Relaxed surfaces of AlTi2V2N3 (P63/mmc)

Miller indices refer to the conventional cell with roughly a = 3.0 Å, c = 22.8 Å. A slab's termination, or an adsorbate's site, needn't be the most stable one. Unless it was free, the lattice is the bulk crystal's, which may come from another functional.

A (0001) slab (4 Al, 12 N, 8 Ti and 8 V atoms), relaxed in RPBE with the first 16 atoms held:
32
Lattice="2.9734 0 0 0 5.145 0 0 0 35.5293" pbc="T T F"
V 0 0 6.116
V 1.487 2.572 6.116
N 1.487 0.857 7.124
N 0 3.429 7.124
Ti 0 1.714 8.367
Ti 1.487 4.287 8.367
N 0 0 9.654
N 1.487 2.572 9.654
Ti 1.487 0.858 10.944
Ti 0 3.431 10.944
N 0 1.716 12.157
N 1.487 4.288 12.157
V 1.487 2.57 13.207
V 0 5.143 13.207
Al 1.487 0.862 15.412
Al 0 3.435 15.412
V 1.487 2.571 17.619
V 0 5.143 17.619
N 0 1.714 18.664
N 1.487 4.286 18.664
Ti 1.487 0.856 19.878
Ti 0 3.429 19.878
N 1.487 2.57 21.172
N 0 5.143 21.172
Ti 0 1.712 22.459
Ti 1.487 4.285 22.459
N 1.487 0.855 23.672
N 0 3.428 23.672
V 1.487 2.57 24.726
V 0 5.143 24.726
Al 0 1.713 26.935
Al 1.487 4.286 26.935

A (0001) slab with O added as an adsorbate (16 Al, 48 N, 1 O, 32 Ti and 32 V atoms, net moment 0.1 μB), relaxed in RPBE with the first 64 atoms held:
129
Lattice="5.9469 5.145 0 -5.9469 5.145 0 0 0 35.5293" pbc="T T F"
Al 0 1.706 6.094
Al -4.46 4.279 6.094
Al -1.487 4.279 6.094
Al 1.487 4.279 6.094
Al 4.46 4.279 6.094
Al -2.973 6.851 6.094
Al 0 6.851 6.094
Al 2.973 6.851 6.094
V -1.487 2.571 8.301
V 1.487 2.571 8.301
V -2.973 5.144 8.301
V 0 5.144 8.301
V 2.973 5.144 8.301
V -1.487 7.716 8.301
V 1.487 7.716 8.301
V 0 10.289 8.301
N -2.973 3.43 9.356
N 0 3.43 9.356
N 2.973 3.43 9.356
N -4.46 6.002 9.356
N -1.487 6.002 9.356
N 1.487 6.002 9.356
N 4.46 6.002 9.356
N 0 8.575 9.356
Ti 0 1.714 10.568
Ti -4.46 4.287 10.568
Ti -1.487 4.287 10.568
Ti 1.487 4.287 10.568
Ti 4.46 4.287 10.568
Ti -2.973 6.859 10.568
Ti 0 6.859 10.568
Ti 2.973 6.859 10.568
N 0 0 11.859
N -1.487 2.572 11.859
N 1.487 2.572 11.859
N -2.973 5.145 11.859
N 0 5.145 11.859
N 2.973 5.145 11.859
N -1.487 7.717 11.859
N 1.487 7.717 11.859
Ti -2.973 3.431 13.149
Ti 0 3.431 13.149
Ti 2.973 3.431 13.149
Ti -4.46 6.003 13.149
Ti -1.487 6.003 13.149
Ti 1.487 6.003 13.149
Ti 4.46 6.003 13.149
Ti 0 8.576 13.149
N 0 1.716 14.362
N -4.46 4.288 14.362
N -1.487 4.288 14.362
N 1.487 4.288 14.362
N 4.46 4.288 14.362
N -2.973 6.861 14.362
N 0 6.861 14.362
N 2.973 6.861 14.362
V -1.487 2.57 15.412
V 1.487 2.57 15.412
V -2.973 5.143 15.412
V 0 5.143 15.412
V 2.973 5.143 15.412
V -1.487 7.715 15.412
V 1.487 7.715 15.412
V 0 10.288 15.412
Al -2.973 3.431 17.618
Al 0 3.431 17.619
Al 2.973 3.43 17.619
Al -4.46 6.003 17.619
Al -1.486 6.003 17.619
Al 1.486 6.003 17.619
Al 4.461 6.003 17.619
Al 0 8.576 17.619
V -1.488 2.573 19.824
V 1.486 2.569 19.828
V -2.973 5.142 19.825
V 0.001 5.143 19.827
V 2.973 5.145 19.823
V 5.946 5.143 19.827
V -1.486 7.714 19.828
V 1.488 7.718 19.824
N -0.001 1.716 20.874
N -4.46 4.287 20.877
N -1.487 4.287 20.877
N 1.489 4.286 20.873
N 4.458 4.286 20.873
N -2.973 6.86 20.875
N 0.001 6.861 20.874
N 2.973 6.862 20.876
Ti -2.973 3.432 22.1
Ti 0.002 3.428 22.092
Ti 2.973 3.432 22.099
Ti -4.458 6.005 22.093
Ti -1.489 6.005 22.093
Ti 1.482 6.001 22.091
Ti 4.465 6.001 22.091
Ti -0.002 8.573 22.092
N -0.007 0.006 23.378
N -1.483 2.573 23.375
N 1.487 2.567 23.384
N -2.973 5.148 23.376
N 2.973 5.138 23.373
N 0.007 5.151 23.378
N -1.487 7.712 23.384
N 1.483 7.718 23.375
Ti 2.973 6.819 24.649
Ti -0.011 1.724 24.678
Ti -4.501 4.312 24.655
Ti -1.446 4.312 24.655
Ti 1.492 4.278 24.671
Ti 4.455 4.278 24.671
Ti -2.973 6.852 24.675
Ti 0.011 6.869 24.678
N -2.973 3.434 25.729
N -0.015 3.428 25.945
N 2.973 3.411 25.906
N -4.461 5.994 25.938
N -1.486 5.994 25.938
N 1.505 6.021 25.921
N 4.442 6.021 25.921
N 0.015 8.573 25.945
V 1.481 2.567 26.908
V 2.973 5.1 26.904
V 0.053 5.167 26.901
V 5.894 5.167 26.901
V -1.481 7.712 26.908
V -1.604 2.637 26.964
V -2.973 5.025 26.963
V 1.604 7.782 26.964
O -2.973 3.436 28.133

A (0001) slab with O added as an adsorbate (16 Al, 48 N, 1 O, 32 Ti and 32 V atoms), relaxed in RPBE with the first 64 atoms held:
129
Lattice="5.9469 5.145 0 -5.9469 5.145 0 0 0 35.5293" pbc="T T F"
Al 0 1.706 6.094
Al -4.46 4.279 6.094
Al -1.487 4.279 6.094
Al 1.487 4.279 6.094
Al 4.46 4.279 6.094
Al -2.973 6.851 6.094
Al 0 6.851 6.094
Al 2.973 6.851 6.094
V -1.487 2.571 8.301
V 1.487 2.571 8.301
V -2.973 5.144 8.301
V 0 5.144 8.301
V 2.973 5.144 8.301
V -1.487 7.716 8.301
V 1.487 7.716 8.301
V 0 10.289 8.301
N -2.973 3.43 9.356
N 0 3.43 9.356
N 2.973 3.43 9.356
N -4.46 6.002 9.356
N -1.487 6.002 9.356
N 1.487 6.002 9.356
N 4.46 6.002 9.356
N 0 8.575 9.356
Ti 0 1.714 10.568
Ti -4.46 4.287 10.568
Ti -1.487 4.287 10.568
Ti 1.487 4.287 10.568
Ti 4.46 4.287 10.568
Ti -2.973 6.859 10.568
Ti 0 6.859 10.568
Ti 2.973 6.859 10.568
N 0 0 11.859
N -1.487 2.572 11.859
N 1.487 2.572 11.859
N -2.973 5.145 11.859
N 0 5.145 11.859
N 2.973 5.145 11.859
N -1.487 7.717 11.859
N 1.487 7.717 11.859
Ti -2.973 3.431 13.149
Ti 0 3.431 13.149
Ti 2.973 3.431 13.149
Ti -4.46 6.003 13.149
Ti -1.487 6.003 13.149
Ti 1.487 6.003 13.149
Ti 4.46 6.003 13.149
Ti 0 8.576 13.149
N 0 1.716 14.362
N -4.46 4.288 14.362
N -1.487 4.288 14.362
N 1.487 4.288 14.362
N 4.46 4.288 14.362
N -2.973 6.861 14.362
N 0 6.861 14.362
N 2.973 6.861 14.362
V -1.487 2.57 15.412
V 1.487 2.57 15.412
V -2.973 5.143 15.412
V 0 5.143 15.412
V 2.973 5.143 15.412
V -1.487 7.715 15.412
V 1.487 7.715 15.412
V 0 10.288 15.412
Al -2.973 3.431 17.62
Al 0 3.431 17.62
Al 2.974 3.431 17.62
Al -4.46 6.004 17.62
Al -1.486 6.003 17.62
Al 1.487 6.002 17.62
Al 4.46 6.003 17.62
Al 0 8.576 17.62
V -1.488 2.571 19.823
V 1.487 2.57 19.824
V -2.972 5.143 19.823
V 0.001 5.144 19.825
V 2.973 5.144 19.825
V -1.485 7.716 19.823
V 1.487 7.718 19.82
V -0.001 10.288 19.823
N 0 1.715 20.876
N -4.46 4.287 20.879
N -1.488 4.287 20.877
N 1.487 4.289 20.878
N 4.462 4.287 20.877
N -2.973 6.86 20.876
N 0.001 6.86 20.877
N 2.973 6.86 20.877
Ti -2.972 3.426 22.098
Ti 0.001 3.431 22.094
Ti 2.973 3.431 22.094
Ti -4.46 6.005 22.096
Ti -1.488 6.002 22.097
Ti 1.487 6.006 22.101
Ti 4.462 6.002 22.097
Ti -0.002 8.571 22.098
N -1.49 2.573 23.378
N 1.487 2.571 23.37
N -2.974 5.143 23.377
N 0 5.144 23.378
N 2.974 5.144 23.378
N -1.483 7.718 23.378
N 1.487 7.719 23.374
N 0 10.288 23.377
Ti -0.017 1.714 24.666
Ti -4.46 4.285 24.653
Ti -1.482 4.3 24.676
Ti 1.487 4.268 24.661
Ti 4.456 4.3 24.676
Ti -2.956 6.858 24.666
Ti 0.024 6.856 24.68
Ti 2.95 6.856 24.68
N -2.94 3.415 25.899
N 0.002 3.44 25.897
N 2.971 3.44 25.897
N -4.46 6.032 25.882
N -1.481 5.995 25.91
N 1.487 5.997 25.929
N 4.455 5.994 25.91
N -0.034 8.56 25.899
V -1.423 2.534 26.894
V 1.487 2.609 26.898
V -0.001 5.165 26.907
V 2.974 5.165 26.907
V -1.55 7.678 26.894
V -5.838 5.089 26.961
V -3.083 5.089 26.961
V 1.487 7.84 26.961
O -4.46 4.277 28.126

A (0001) slab with O added as an adsorbate (16 Al, 48 N, 1 O, 32 Ti and 32 V atoms), relaxed in RPBE with the first 64 atoms held:
129
Lattice="5.9469 5.145 0 -5.9469 5.145 0 0 0 35.5293" pbc="T T F"
V 0 0 6.116
V -1.487 2.572 6.116
V 1.487 2.572 6.116
V -2.973 5.145 6.116
V 0 5.145 6.116
V 2.973 5.145 6.116
V -1.487 7.717 6.116
V 1.487 7.717 6.116
N -2.973 3.429 7.124
N 0 3.429 7.124
N 2.973 3.429 7.124
N -4.46 6.002 7.124
N -1.487 6.002 7.124
N 1.487 6.002 7.124
N 4.46 6.002 7.124
N 0 8.574 7.124
Ti 0 1.714 8.367
Ti -4.46 4.287 8.367
Ti -1.487 4.287 8.367
Ti 1.487 4.287 8.367
Ti 4.46 4.287 8.367
Ti -2.973 6.859 8.367
Ti 0 6.859 8.367
Ti 2.973 6.859 8.367
N 0 0 9.654
N -1.487 2.572 9.654
N 1.487 2.572 9.654
N -2.973 5.145 9.654
N 0 5.145 9.654
N 2.973 5.145 9.654
N -1.487 7.717 9.654
N 1.487 7.717 9.654
Ti -2.973 3.431 10.944
Ti 0 3.431 10.944
Ti 2.973 3.431 10.944
Ti -4.46 6.003 10.944
Ti -1.487 6.003 10.944
Ti 1.487 6.003 10.944
Ti 4.46 6.003 10.944
Ti 0 8.576 10.944
N 0 1.716 12.157
N -4.46 4.288 12.157
N -1.487 4.288 12.157
N 1.487 4.288 12.157
N 4.46 4.288 12.157
N -2.973 6.861 12.157
N 0 6.861 12.157
N 2.973 6.861 12.157
V -1.487 2.57 13.207
V 1.487 2.57 13.207
V -2.973 5.143 13.207
V 0 5.143 13.207
V 2.973 5.143 13.207
V -1.487 7.715 13.207
V 1.487 7.715 13.207
V 0 10.288 13.207
Al -2.973 3.435 15.412
Al 0 3.435 15.412
Al 2.973 3.435 15.412
Al -4.46 6.007 15.412
Al -1.487 6.007 15.412
Al 1.487 6.007 15.412
Al 4.46 6.007 15.412
Al 0 8.58 15.412
V 0 0.001 17.622
V -1.487 2.576 17.619
V 1.487 2.576 17.619
V -2.972 5.146 17.619
V 0 5.147 17.619
V 2.972 5.146 17.619
V -1.488 7.717 17.619
V 1.488 7.717 17.619
N 0 1.719 18.665
N -4.458 4.29 18.665
N -1.486 4.29 18.669
N 1.486 4.29 18.669
N 4.458 4.29 18.665
N -2.973 6.864 18.667
N 0 6.861 18.666
N 2.973 6.864 18.667
Ti -2.975 3.434 19.886
Ti 0 3.431 19.886
Ti 2.975 3.434 19.886
Ti -4.459 6.007 19.88
Ti -1.487 6.005 19.884
Ti 1.487 6.005 19.884
Ti 4.459 6.007 19.88
Ti 0 8.577 19.876
N 0 0.003 21.162
N -1.489 2.577 21.176
N 1.489 2.577 21.176
N -2.97 5.148 21.174
N 0 5.145 21.176
N 2.97 5.148 21.174
N -1.487 7.719 21.171
N 1.487 7.719 21.171
Ti 0 1.714 22.457
Ti -4.46 4.296 22.453
Ti -1.486 4.29 22.474
Ti 1.486 4.29 22.474
Ti 4.46 4.296 22.453
Ti -2.984 6.853 22.468
Ti 0 6.874 22.457
Ti 2.984 6.853 22.468
N -2.981 3.445 23.68
N 0 3.417 23.684
N 2.981 3.445 23.68
N -4.435 6.007 23.688
N -1.486 6.004 23.678
N 1.486 6.004 23.678
N 4.435 6.007 23.688
N 0 8.568 23.664
V 0 0.003 24.597
V -1.507 2.581 24.739
V 1.507 2.581 24.739
V 0 5.14 24.734
V -1.484 7.711 24.72
V 1.484 7.711 24.72
V -2.954 5.158 24.788
V 2.954 5.158 24.788
Al 0 1.733 26.913
Al -4.472 4.301 26.921
Al 4.472 4.301 26.921
Al 0 6.78 26.891
Al -2.869 6.967 26.94
Al 2.869 6.967 26.94
Al -1.453 4.203 26.986
Al 1.453 4.203 26.986
O 0 0.022 27.762
